Relaxed crystal structures

Sm4MgRu (F-43m), relaxed in r2SCAN:
{"group": "F-43m", "cell": {"a": 13.925}, "sites": [["Sm", "16e", 0.0937, 0.0937, 0.0937], ["Sm", "24f", 0.312, 0, 0], ["Sm", "24g", 0.5618, 0.25, 0.25], ["Mg", "16e", 0.3282, 0.3282, 0.3282], ["Ru", "16e", 0.8873, 0.8873, 0.8873]]}

Sm2MgSi2 (P4/mbm), relaxed in r2SCAN:
{"group": "P4/mbm", "cell": {"a": 7.302, "c": 4.314}, "sites": [["Sm", "4h", 0.1795, 0.6795, 0.5], ["Mg", "2a", 0, 0, 0], ["Si", "4g", 0.3844, 0.8844, 0]]}

Sm2MgGe2 (P4/mbm), relaxed in r2SCAN:
{"group": "P4/mbm", "cell": {"a": 7.379, "c": 4.334}, "sites": [["Sm", "4h", 0.1786, 0.6786, 0.5], ["Mg", "2a", 0, 0, 0], ["Ge", "4g", 0.379, 0.879, 0]]}

SmMgGe (I4/mmm), relaxed in r2SCAN:
{"group": "I4/mmm", "cell": {"a": 4.244, "c": 15.461}, "sites": [["Sm", "4e", 0, 0, 0.3315], ["Mg", "4c", 0, 0.5, 0], ["Ge", "4e", 0, 0, 0.1332]]}

SmMgSi (I4/mmm), relaxed in r2SCAN:
{"group": "I4/mmm", "cell": {"a": 4.221, "c": 15.365}, "sites": [["Sm", "4e", 0, 0, 0.331], ["Mg", "4c", 0, 0.5, 0], ["Si", "4e", 0, 0, 0.1319]]}

SmMgGe (P4/nmm), relaxed in r2SCAN:
{"group": "P4/nmm", "origin": 2, "cell": {"a": 4.249, "c": 7.633}, "sites": [["Sm", "2c", 0.25, 0.25, 0.6463], ["Mg", "2a", 0.75, 0.25, 0], ["Ge", "2c", 0.25, 0.25, 0.2393]]}

Sm2MgGe2 (Cmmm), relaxed in r2SCAN:
{"group": "Cmmm", "cell": {"a": 4.139, "b": 26.409, "c": 4.323}, "sites": [["Sm", "4j", 0, 0.4014, 0.5], ["Sm", "4i", 0, 0.1933, 0], ["Mg", "2b", 0.5, 0, 0], ["Mg", "2d", 0, 0, 0.5], ["Ge", "4i", 0, 0.0777, 0], ["Ge", "4j", 0, 0.2849, 0.5]]}

SmMgSb (I4/mmm), relaxed in r2SCAN:
{"group": "I4/mmm", "cell": {"a": 4.422, "c": 15.917}, "sites": [["Sm", "4e", 0, 0, 0.3308], ["Mg", "4c", 0, 0.5, 0], ["Sb", "4e", 0, 0, 0.1334]]}

SmMgSn (I4/mmm), relaxed in r2SCAN:
{"group": "I4/mmm", "cell": {"a": 4.454, "c": 16.072}, "sites": [["Sm", "4e", 0, 0, 0.3342], ["Mg", "4c", 0, 0.5, 0], ["Sn", "4e", 0, 0, 0.1339]]}

SmMgSi (Pnma), relaxed in r2SCAN:
{"group": "Pnma", "cell": {"a": 7.323, "b": 4.279, "c": 8.606}, "sites": [["Sm", "4c", 0.0244, 0.25, 0.6745], ["Mg", "4c", 0.145, 0.25, 0.0605], ["Si", "4c", 0.2691, 0.25, 0.379]]}

SmMgSi (P-62m), relaxed in r2SCAN:
{"group": "P-62m", "cell": {"a": 7.403, "c": 4.267}, "sites": [["Sm", "3g", 0.5974, 0, 0.5], ["Mg", "3f", 0.2506, 0, 0], ["Si", "2c", "1/3", "2/3", 0], ["Si", "1b", 0, 0, 0.5]]}
